Relaxed structures from a DFT study of these cases:
- an O vacancy with added N near the interface of amorphous HfO2 on amorphous InGaZn4O7
- an O vacancy near the interface of amorphous HfO2 on amorphous InGaZn4O7

They can include metastable forms and reference structures, such as a clean host or a free molecule. Learned potentials proposed many of the starting structures, and made any amorphous part.

A periodic cell (Ga11Hf40In11NO156Zn44, net moment 1 μB), relaxed in r2SCAN:
263
Lattice="11 0 0 0 11 0 0 0 26.5684" pbc="T T T"
O 4.412 8.61 0.082
O 2.963 6.469 0.631
O 10.951 7.123 0.563
In 1.457 2.553 0.843
O 6.775 8.98 0.907
O 9.711 9.5 0.903
Zn 0.121 10.818 1.045
Zn 7.327 7.117 1.113
O 6.162 5.557 1.312
O 1.88 9.997 1.302
Zn 2.868 8.384 1.376
Zn 5.869 1.817 1.462
O 1.29 4.512 1.478
O 5.169 10.991 1.501
In 7.98 10.528 1.593
O 10.83 1.6 2.016
Zn 4.4 5.991 1.959
Zn 3.31 0.082 2.1
Zn 10.145 7.925 2.197
O 7.768 1.468 2.295
O 2.597 1.871 2.473
Zn 5.533 9.174 2.483
O 5.337 3.283 2.583
O 8.865 4.144 2.679
Zn 6.889 4.376 2.708
Ga 9.268 2.381 2.774
O 8.395 7.267 2.789
O 4.235 7.825 2.811
Zn 1.435 5.201 3.237
O 3.417 5.465 3.629
O 7.026 9.977 3.579
Zn 0.949 1.86 3.711
O 0.071 6.521 3.663
In 3.693 3.231 3.764
O 10.234 9.186 3.928
O 3.942 10.577 3.96
In 8.999 5.722 4.135
Zn 5.734 0.214 4.407
O 1.68 3.549 4.448
O 9.919 1.889 4.512
Ga 3.651 7.13 4.524
O 2.162 8.35 4.537
Zn 8.169 8.701 4.464
O 7.046 4.885 4.629
Zn 10.092 10.953 4.732
Ga 0.375 7.959 4.791
O 4.988 2.061 5.038
O 1.232 0.315 5.069
Ga 2.695 10.042 5.137
Zn 6.317 3.372 5.494
O 8.222 7.21 5.677
O 5.015 7.423 5.702
O 9.991 4.963 5.868
Zn 0.991 4.697 5.952
Zn 9.509 3.069 6.114
Zn 6.473 6.156 6.1
O 8.841 10.416 6.118
O 2.274 6.072 6.416
O 5.949 10.835 6.394
Ga 1.14 1.365 6.626
O 0.031 7.953 6.585
Zn 4.639 1.306 6.785
O 7.722 2.416 6.75
O 3.234 9.517 6.843
O 0.404 2.998 6.932
O 5.313 4.534 6.876
Zn 5.252 8.979 6.861
Ga 7.619 0.497 6.965
In 9.416 6.583 7.334
O 2.806 1.164 7.384
Zn 10.135 9.574 7.371
Zn 3.679 5.309 7.536
O 0.087 0.288 7.696
Zn 1.905 7.596 7.66
O 7.594 5.542 7.973
In 6.562 3.664 8.422
O 6.218 8.336 8.448
Ga 2.617 10.464 8.415
O 5.19 2.054 8.507
Zn 0.65 3.921 8.717
O 10.682 5.602 8.717
O 7.597 0.248 8.78
O 9.334 8.409 8.755
O 2.603 4.138 8.934
O 1.433 9.086 8.86
O 3.498 6.902 8.972
Zn 3.283 2.336 9.203
Ga 0.192 0.943 9.428
O 4.199 10.338 9.441
Zn 5.713 0.573 9.626
In 6.665 6.472 9.602
Zn 4.53 8.429 9.734
O 1.998 0.765 9.816
O 10.71 2.632 9.812
In 7.638 9.341 9.85
O 5.369 4.821 9.988
In 10.87 8.986 10.307
O 9.963 10.947 10.319
O 7.375 3.072 10.415
Zn 8.237 1.3 10.482
In 3.307 5.459 10.517
Ga 10.27 5.937 10.455
O 8.41 6.125 10.855
O 0.53 7.143 11.044
O 6.134 7.985 10.967
O 4.026 2.062 11.071
O 6.784 10.974 11.171
Zn 5.579 3.32 11.357
O 8.943 8.896 11.51
In 3.235 10.933 11.482
Zn 8.411 4.259 11.605
O 10.394 4.569 11.704
Zn 10.78 2.654 11.762
N 3.8 8.899 11.762
O 1.26 9.928 11.923
Zn 2.058 8.069 12.013
O 2.171 4.529 12.093
O 9.123 1.608 12.328
Zn 2.657 2.665 12.276
O 4.106 6.25 12.298
Zn 9.465 10.644 12.259
Zn 8.301 7.384 12.513
Ga 5.085 7.764 12.632
O 1.026 1.786 12.954
Zn 0.592 5.46 13.032
Zn 6.298 10.893 13.04
O 5.274 3.82 13.218
O 4.354 0.454 13.348
O 6.611 7.023 13.47
O 8.25 4.13 13.556
Zn 3.551 4.951 13.624
O 1.469 7.183 13.635
Zn 0.972 10.835 13.707
O 9.595 6.665 13.841
Ga 8.411 2.312 13.927
Zn 6.516 5.08 13.931
O 10.152 9.955 13.92
O 6.732 1.612 14.003
O 3.048 2.897 14.271
Zn 10.785 8.121 14.263
O 7.112 9.621 14.31
O 10.99 4.254 14.613
O 4.536 8.254 14.581
Hf 4.948 2.22 14.716
O 2.188 9.722 14.859
Zn 4.101 10.232 14.874
Hf 1.179 2.651 14.968
O 9.436 1.539 15.247
Hf 9.314 5.246 15.285
Hf 2.586 7.658 15.323
O 3.071 5.677 15.41
Hf 8.739 10.289 15.417
Hf 6.554 7.83 15.513
O 1.015 0.831 15.596
O 7.292 5.872 15.617
O 5.129 3.746 16.047
O 4.757 0.706 16.11
O 0.677 7.849 16.083
O 8.475 8.328 16.117
O 8.237 3.743 16.215
O 7.586 0.461 16.598
O 10.297 9.937 16.641
O 1.916 3.274 16.761
Hf 1.353 10.235 16.852
O 5.359 6.565 16.959
O 5.867 9.106 16.983
O 9.819 5.988 17.08
O 2.965 8.75 17.081
Hf 8.796 2.074 17.231
Hf 3.413 4.641 17.151
Hf 6.651 4.705 17.364
Hf 10.18 7.965 17.473
Hf 5.875 0.065 17.704
O 1.98 0.656 18.076
O 10.303 3.489 18.065
Hf 4.483 7.918 18.161
O 10.195 0.99 18.308
O 7.288 2.864 18.336
O 2.987 6.244 18.33
Hf 0.952 2.27 18.504
O 4.93 4.284 18.505
O 0.502 9.256 18.612
O 7.713 5.827 18.727
O 8.828 8.644 18.92
O 4.725 9.876 18.974
O 7.49 0.265 19.062
O 5.116 1.495 19.217
O 2.345 3.805 19.175
Hf 9.61 5.107 19.163
O 0.222 6.705 19.217
Hf 9.345 10.604 19.59
O 5.644 7.41 19.813
Hf 4.215 3.237 20.086
Hf 1.829 5.659 20.082
Hf 7.234 2.006 20.338
Hf 7.685 7.662 20.268
O 8.678 3.641 20.386
Hf 1.127 8.829 20.417
O 0.667 1.995 20.503
O 2.737 7.553 20.642
O 2.428 10.339 20.627
Hf 4.391 10.982 20.575
O 10.97 4.651 20.745
O 9.007 1.136 20.852
O 8.992 6.384 20.937
O 10.888 10.355 21.039
O 5.914 3.432 21.11
O 3.371 1.685 21.2
O 3.555 4.965 21.199
O 8.366 9.511 21.284
O 6.184 0.528 21.451
Hf 10.051 2.754 21.561
Hf 4.713 7.367 21.663
Hf 1.611 0.764 21.883
O 4.75 9.431 21.877
O 10.978 7.965 22.043
O 6.74 7.958 22.138
O 1.407 5.91 22.322
Hf 10.215 5.896 22.482
O 5.746 5.877 22.635
O 7.849 2.536 22.666
Hf 6.649 10.013 22.688
O 1.71 3.171 22.904
Hf 9.941 9.866 22.868
O 10.842 1.148 22.951
Hf 6.54 4.065 22.989
O 1.565 9.722 23.038
Hf 2.917 4.613 23.133
O 10.307 3.943 23.211
O 3.592 7.329 23.36
O 8.282 5.48 23.452
Hf 1.558 7.69 23.46
O 8.316 10.883 23.546
O 4.616 3.471 23.627
O 2.377 0.963 23.822
O 8.872 8.255 23.772
Hf 7.129 7.079 24.094
O 5.739 0.609 24.244
Hf 0.524 2.458 24.504
O 10.967 6.724 24.486
O 6.107 8.903 24.48
Hf 7.762 1.494 24.643
O 2.456 5.677 24.823
O 10.757 9.713 24.797
Hf 4.074 1.878 24.869
Zn 9.138 4.137 24.907
O 7.182 3.567 24.98
O 9.545 2.1 25.115
Hf 1.841 10.417 25.071
O 5.619 6.105 25.24
O 2.132 8.386 25.292
Hf 3.927 7.141 25.448
O 2.395 2.937 25.563
O 10.988 4.112 25.748
Hf 9.854 8.107 25.66
O 3.683 0.029 25.778
O 8.186 7.019 25.917
Hf 5.585 10.188 26.043
O 0.814 0.915 26.06
O 7.318 0.37 26.3
Zn 5.918 4.398 26.275
O 5.101 2.612 26.397
Hf 1.095 5.664 26.392

A periodic cell (Ga11Hf40In11NO156Zn44, net moment 1 μB), relaxed in r2SCAN:
263
Lattice="11 0 0 0 11 0 0 0 26.5684" pbc="T T T"
O 4.386 8.617 0.142
O 10.947 7.114 0.556
O 2.951 6.473 0.664
In 1.465 2.511 0.853
O 6.773 8.965 0.913
O 9.714 9.492 0.878
Zn 7.338 7.104 1.115
Zn 0.152 10.781 1.056
O 6.174 5.543 1.323
Zn 5.904 1.791 1.43
O 1.285 4.475 1.48
Zn 2.859 8.362 1.456
O 1.862 9.962 1.477
O 5.172 10.976 1.526
In 7.987 10.508 1.589
O 10.855 1.567 2.031
Zn 4.423 6.01 1.971
Zn 3.326 0.057 2.147
Zn 10.163 7.921 2.18
O 7.798 1.437 2.32
O 2.624 1.855 2.479
Zn 5.538 9.136 2.503
O 5.404 3.231 2.595
O 8.901 4.12 2.68
Zn 6.926 4.361 2.701
Ga 9.298 2.355 2.782
O 8.421 7.251 2.786
O 4.241 7.795 2.877
Zn 1.469 5.17 3.225
O 3.451 5.412 3.613
O 7.046 9.95 3.582
Zn 0.985 1.834 3.719
In 3.734 3.207 3.744
O 0.112 6.502 3.652
O 10.259 9.171 3.908
O 3.989 10.576 4.002
In 9.046 5.706 4.124
Zn 5.786 0.236 4.375
O 1.718 3.519 4.446
O 9.958 1.872 4.522
Zn 8.209 8.684 4.454
O 7.093 4.874 4.629
Ga 3.624 7.04 4.602
O 2.191 8.344 4.56
Zn 10.142 10.934 4.723
Ga 0.403 7.952 4.764
O 5.024 2.053 5.042
O 1.27 0.292 5.09
Ga 2.737 10.023 5.157
Zn 6.366 3.354 5.472
O 8.28 7.194 5.672
O 5.053 7.37 5.713
Zn 1.05 4.686 5.922
O 10.052 4.956 5.864
Zn 9.562 3.065 6.109
Zn 6.534 6.135 6.1
O 8.903 10.381 6.11
O 2.383 6.088 6.267
O 6.011 10.839 6.377
Ga 1.185 1.349 6.64
O 0.098 7.933 6.572
O 7.768 2.412 6.733
Zn 5.372 8.979 6.735
Zn 4.682 1.296 6.781
Ga 7.693 0.492 6.932
O 0.462 2.993 6.928
O 5.351 4.49 6.879
O 3.291 9.477 6.868
In 9.474 6.572 7.326
O 2.854 1.125 7.398
Zn 10.214 9.561 7.379
Zn 3.714 5.294 7.474
Zn 1.999 7.667 7.544
O 0.103 0.303 7.709
O 7.636 5.51 7.957
O 6.368 8.334 8.329
In 6.586 3.637 8.415
O 5.233 2.004 8.525
Ga 2.674 10.455 8.45
O 7.705 0.263 8.743
Zn 0.65 3.88 8.72
O 10.687 5.559 8.731
O 3.502 6.899 8.841
O 9.42 8.38 8.756
O 1.461 9.093 8.834
O 2.613 4.137 8.879
Zn 3.329 2.352 9.222
Ga 0.24 0.923 9.448
Zn 4.651 8.364 9.428
O 4.216 10.255 9.541
Zn 5.769 0.514 9.627
In 6.743 6.445 9.585
O 2.048 0.772 9.835
O 10.686 2.597 9.822
In 7.731 9.332 9.795
O 5.346 4.883 10.019
In 10.966 8.945 10.336
Zn 8.289 1.355 10.422
O 7.373 3.115 10.405
In 3.287 5.507 10.436
O 10.095 10.882 10.385
Ga 10.284 5.913 10.465
O 6.064 7.973 10.833
O 8.429 6.12 10.874
O 4.057 2.102 11.077
O 0.559 7.093 11.068
O 6.952 10.975 11.101
Zn 5.578 3.356 11.363
O 8.955 8.852 11.504
In 3.286 10.993 11.525
Zn 8.407 4.271 11.644
O 10.405 4.554 11.731
Zn 10.762 2.634 11.784
O 1.538 9.781 11.919
O 2.261 4.605 12.058
O 3.717 6.844 12.118
Zn 2.087 7.955 12.168
Zn 9.387 10.624 12.25
O 9.082 1.607 12.302
Zn 2.72 2.696 12.388
N 4.768 9.763 12.443
Zn 8.291 7.381 12.549
Ga 5.17 7.932 12.548
O 1.02 1.825 12.977
Zn 6.353 10.79 12.963
Zn 0.556 5.474 13.062
O 5.148 4.019 13.159
O 6.531 7.029 13.433
O 3.685 0.894 13.544
O 8.171 4.115 13.569
Zn 3.489 5.156 13.578
Zn 1.032 10.885 13.703
O 6.533 1.621 13.789
O 1.389 7.145 13.774
Ga 8.266 2.282 13.869
O 9.55 6.677 13.881
O 10.206 9.992 13.883
Zn 6.47 5.088 14.007
Zn 10.743 8.143 14.332
O 7.2 9.595 14.296
O 2.958 3.228 14.364
O 10.936 4.288 14.636
Hf 4.803 2.26 14.681
O 4.502 8.328 14.715
Zn 4.061 10.317 14.717
O 2.145 9.756 14.909
Hf 1.146 2.72 14.99
O 9.309 1.539 15.19
Hf 9.28 5.274 15.345
O 3.135 5.795 15.411
Hf 2.564 7.743 15.424
Hf 8.755 10.345 15.388
Hf 6.527 7.881 15.529
O 0.966 0.902 15.639
O 7.268 5.918 15.621
O 5.114 3.799 16.024
O 4.764 0.742 16.067
O 8.469 8.355 16.137
O 8.198 3.774 16.235
O 0.644 7.915 16.163
O 7.54 0.475 16.56
O 10.265 9.992 16.627
O 1.859 3.351 16.804
Hf 1.31 10.307 16.892
O 5.362 6.589 17.003
O 5.873 9.125 17.015
Hf 3.404 4.681 17.108
O 9.809 6.029 17.131
Hf 8.735 2.084 17.233
O 2.901 8.803 17.194
Hf 6.607 4.731 17.38
Hf 10.11 8.033 17.484
Hf 5.854 0.093 17.69
O 1.964 0.722 18.102
O 10.252 3.524 18.069
Hf 4.47 7.945 18.192
O 10.162 1.035 18.295
O 7.245 2.877 18.339
O 2.968 6.252 18.317
Hf 0.916 2.326 18.516
O 4.886 4.283 18.495
O 7.679 5.828 18.747
O 0.345 9.397 18.657
O 8.756 8.676 18.93
O 7.496 0.301 19.025
O 4.732 9.895 18.983
O 5.093 1.505 19.224
O 2.308 3.814 19.233
Hf 9.562 5.121 19.191
O 0.267 6.841 19.312
Hf 9.361 10.617 19.578
O 5.625 7.427 19.835
Hf 4.183 3.242 20.087
Hf 1.831 5.681 20.093
Hf 7.204 1.999 20.334
Hf 7.654 7.696 20.301
O 8.646 3.646 20.388
Hf 1.068 8.785 20.394
O 0.627 2.004 20.517
O 2.74 7.576 20.631
O 2.39 10.323 20.582
Hf 4.351 10.981 20.573
O 10.942 4.679 20.742
O 8.984 1.132 20.856
O 8.971 6.408 20.944
O 5.889 3.429 21.114
O 10.871 10.352 21.064
O 3.329 1.683 21.192
O 3.568 5.011 21.198
O 8.341 9.523 21.297
O 6.158 0.525 21.445
Hf 10.014 2.751 21.572
Hf 4.681 7.375 21.676
Hf 1.578 0.732 21.852
O 4.704 9.445 21.898
O 10.947 7.987 22.068
O 6.702 7.982 22.166
O 1.396 5.939 22.321
Hf 10.207 5.902 22.48
O 7.84 2.535 22.673
O 5.733 5.885 22.656
Hf 6.589 10.036 22.721
Hf 9.88 9.871 22.858
O 10.833 1.159 22.954
O 1.722 3.247 22.955
Hf 6.532 4.069 22.982
O 1.622 9.725 23.018
Hf 2.943 4.675 23.145
O 10.293 3.946 23.21
O 8.267 5.487 23.448
O 3.562 7.291 23.372
Hf 1.532 7.711 23.469
O 4.614 3.481 23.637
O 8.276 10.888 23.569
O 2.36 0.992 23.796
O 8.829 8.265 23.788
Hf 7.099 7.076 24.104
O 5.716 0.595 24.244
Hf 0.529 2.472 24.497
O 10.951 6.721 24.482
O 6.049 8.89 24.511
Hf 7.748 1.508 24.661
O 10.768 9.68 24.751
Hf 4.056 1.884 24.863
Zn 9.128 4.146 24.906
O 2.452 5.676 24.863
O 7.173 3.578 24.981
Hf 1.833 10.43 25.017
O 9.536 2.099 25.114
O 5.591 6.115 25.267
O 2.135 8.409 25.294
Hf 3.903 7.162 25.48
O 2.387 2.918 25.59
Hf 9.843 8.097 25.649
O 10.974 4.111 25.745
O 3.656 0.028 25.78
O 8.182 6.997 25.917
O 0.808 0.884 26.059
Hf 5.554 10.184 26.069
O 7.28 0.392 26.325
Zn 5.901 4.4 26.275
O 5.099 2.605 26.391
Hf 1.087 5.641 26.411

A periodic cell (Ga11Hf40In11NO156Zn44, charge +1), relaxed in r2SCAN:
263
Lattice="11 0 0 0 11 0 0 0 26.5684" pbc="T T T"
O 4.401 8.62 0.13
O 10.952 7.121 0.552
O 2.962 6.478 0.652
In 1.461 2.529 0.85
O 6.781 8.982 0.913
O 9.718 9.501 0.871
Zn 0.153 10.794 1.047
Zn 7.331 7.119 1.11
O 6.171 5.556 1.313
Zn 5.896 1.813 1.439
Zn 2.864 8.377 1.425
O 1.29 4.492 1.487
O 1.869 9.979 1.452
O 5.173 10.994 1.515
In 7.993 10.53 1.577
O 10.847 1.584 2.018
Zn 4.417 6.011 1.964
Zn 3.325 0.078 2.133
Zn 10.168 7.931 2.175
O 7.79 1.46 2.301
O 2.616 1.871 2.482
Zn 5.538 9.17 2.491
O 5.385 3.257 2.598
O 8.888 4.143 2.676
Zn 6.915 4.38 2.696
Ga 9.29 2.379 2.764
O 8.418 7.27 2.782
O 4.253 7.815 2.857
Zn 1.465 5.192 3.234
O 3.445 5.444 3.627
O 7.044 9.98 3.582
Zn 0.971 1.86 3.711
O 0.099 6.518 3.658
In 3.72 3.222 3.752
O 10.252 9.186 3.908
O 3.986 10.585 3.989
In 9.035 5.722 4.121
Zn 5.777 0.249 4.386
Zn 8.195 8.679 4.407
O 9.946 1.899 4.504
O 1.709 3.536 4.46
O 7.075 4.907 4.623
Ga 3.645 7.095 4.562
O 2.182 8.355 4.552
Zn 10.131 10.958 4.694
Ga 0.394 7.966 4.77
O 5.021 2.062 5.047
O 1.257 0.321 5.083
Ga 2.717 10.047 5.134
Zn 6.34 3.389 5.46
O 8.261 7.226 5.671
O 5.036 7.41 5.728
Zn 1.018 4.692 5.932
O 10.028 4.98 5.869
Zn 9.539 3.086 6.086
Zn 6.52 6.166 6.097
O 8.922 10.46 6.121
O 2.328 6.086 6.319
O 6.01 10.847 6.404
Ga 1.176 1.376 6.634
O 0.076 7.965 6.579
O 7.748 2.455 6.723
Zn 5.341 9.015 6.74
Zn 4.683 1.32 6.796
O 3.263 9.518 6.846
Ga 7.688 0.542 6.931
O 0.412 2.995 6.943
O 5.343 4.537 6.88
In 9.454 6.598 7.323
O 2.849 1.192 7.394
Zn 10.178 9.595 7.366
Zn 3.683 5.286 7.47
Zn 1.957 7.653 7.55
O 0.232 0.24 7.755
O 7.625 5.556 7.974
In 6.61 3.69 8.395
O 6.369 8.283 8.403
Ga 2.623 10.502 8.41
O 5.247 2.078 8.516
O 7.743 0.328 8.742
Zn 0.607 3.894 8.734
O 10.643 5.581 8.754
O 9.404 8.426 8.765
O 2.587 4.123 8.906
O 3.491 6.874 8.86
O 1.549 9.045 8.898
Zn 3.325 2.335 9.226
Zn 4.519 8.42 9.329
O 4.248 10.344 9.387
Ga 0.28 0.919 9.487
Zn 5.792 0.616 9.648
In 6.694 6.521 9.587
O 10.649 2.577 9.82
In 7.727 9.451 9.815
O 2.079 0.765 9.871
O 5.354 4.97 10.083
In 10.971 8.941 10.304
Zn 8.336 1.464 10.426
O 7.379 3.192 10.396
In 3.27 5.477 10.449
O 10.145 10.858 10.416
Ga 10.203 5.953 10.474
O 5.819 8.565 10.836
O 8.334 6.191 10.903
O 6.99 0.155 11.121
O 4.121 2.046 11.073
O 0.486 7.11 11.108
Zn 5.598 3.354 11.358
O 8.873 8.884 11.521
In 3.473 10.801 11.467
Zn 8.361 4.324 11.681
O 10.354 4.575 11.71
Zn 10.782 2.659 11.786
N 5.111 9.337 11.938
O 1.665 9.738 11.942
O 2.224 4.506 12.051
O 3.66 6.722 12.193
Zn 2.039 7.878 12.196
Zn 9.348 10.652 12.246
O 9.137 1.638 12.318
Zn 2.7 2.584 12.263
Zn 8.234 7.446 12.614
O 1.044 1.734 12.916
Zn 6.261 10.731 12.933
Ga 4.933 7.816 12.964
Zn 0.547 5.416 13.06
O 5.17 3.954 13.171
O 4.197 0.468 13.425
O 6.49 6.955 13.453
O 8.191 4.111 13.597
Zn 3.475 4.987 13.565
Zn 1.044 10.763 13.649
O 1.35 7.081 13.809
O 6.647 1.587 13.868
Ga 8.343 2.278 13.904
O 9.497 6.663 13.908
O 10.184 9.947 13.858
Zn 6.469 5.021 14.065
O 3.018 2.909 14.26
Zn 10.716 8.105 14.342
O 7.148 9.55 14.319
O 10.949 4.214 14.602
Hf 4.903 2.18 14.682
O 4.45 8.25 14.74
Hf 1.157 2.611 14.938
O 2.13 9.627 14.922
Zn 4.003 10.257 14.969
O 9.378 1.505 15.222
Hf 9.3 5.219 15.345
O 3.103 5.657 15.363
Hf 8.739 10.319 15.373
Hf 2.49 7.602 15.511
O 1.017 0.791 15.554
Hf 6.562 7.836 15.585
O 7.292 5.876 15.657
O 5.145 3.738 16
O 4.735 0.732 16.131
O 8.213 3.722 16.234
O 0.613 7.827 16.195
O 8.455 8.332 16.162
O 7.538 0.453 16.549
O 10.262 9.933 16.598
O 1.874 3.262 16.731
Hf 1.296 10.258 16.892
O 5.363 6.577 16.999
O 5.836 9.108 17.001
Hf 3.403 4.593 17.104
O 9.803 5.991 17.138
O 2.898 8.792 17.199
Hf 8.741 2.041 17.256
Hf 6.629 4.7 17.397
Hf 10.085 7.996 17.514
Hf 5.871 0.078 17.722
O 1.962 0.689 18.065
O 10.266 3.49 18.076
O 2.931 6.23 18.202
Hf 4.463 7.919 18.208
O 10.194 0.993 18.276
O 7.267 2.882 18.363
Hf 0.929 2.297 18.501
O 4.894 4.26 18.481
O 0.32 9.38 18.668
O 7.686 5.813 18.752
O 8.728 8.678 18.925
O 7.534 0.327 19.013
O 4.762 9.87 18.999
O 5.104 1.487 19.22
O 2.335 3.807 19.152
Hf 9.572 5.096 19.191
O 0.265 6.832 19.294
Hf 9.382 10.602 19.59
O 5.641 7.404 19.829
Hf 4.195 3.226 20.088
Hf 1.839 5.668 20.05
Hf 7.663 7.681 20.309
Hf 7.23 2.002 20.363
O 8.67 3.647 20.407
Hf 1.088 8.775 20.39
O 0.667 1.992 20.501
O 2.787 7.56 20.527
O 2.407 10.309 20.568
Hf 4.366 10.973 20.578
O 10.981 4.663 20.719
O 9.02 1.135 20.852
O 8.999 6.401 20.933
O 5.896 3.435 21.103
O 10.898 10.35 21.066
O 3.343 1.674 21.193
O 3.549 4.982 21.165
O 8.364 9.518 21.294
O 6.178 0.513 21.436
Hf 10.064 2.749 21.561
Hf 4.691 7.389 21.669
Hf 1.596 0.712 21.857
O 4.711 9.446 21.907
O 10.961 7.997 22.064
O 6.711 7.986 22.161
O 1.409 5.965 22.292
Hf 10.222 5.901 22.475
O 5.725 5.887 22.631
O 7.818 2.525 22.657
Hf 6.601 10.038 22.732
O 10.85 1.165 22.942
Hf 9.888 9.874 22.855
O 1.727 3.265 22.954
Hf 6.537 4.078 22.979
O 1.659 9.726 23.017
Hf 2.95 4.691 23.13
O 10.299 3.953 23.197
O 8.269 5.494 23.434
O 3.555 7.293 23.35
Hf 1.527 7.715 23.485
O 4.617 3.49 23.629
O 8.288 10.896 23.561
O 2.363 1.005 23.797
O 8.831 8.277 23.788
Hf 7.109 7.079 24.103
O 5.725 0.594 24.233
Hf 0.544 2.474 24.494
O 10.944 6.718 24.476
O 6.051 8.889 24.507
Hf 7.754 1.517 24.652
O 10.79 9.669 24.738
O 2.446 5.692 24.848
Hf 4.064 1.898 24.861
Zn 9.142 4.149 24.901
O 7.186 3.587 24.971
Hf 1.85 10.437 25.023
O 9.546 2.105 25.094
O 5.596 6.112 25.246
O 2.146 8.413 25.301
Hf 3.914 7.168 25.466
O 2.4 2.924 25.595
O 10.987 4.111 25.745
Hf 9.843 8.105 25.65
O 3.668 0.039 25.775
O 8.183 7.003 25.915
O 0.813 0.891 26.051
Hf 5.565 10.194 26.061
O 7.295 0.391 26.308
Zn 5.913 4.408 26.268
O 5.119 2.612 26.383
Hf 1.095 5.648 26.41
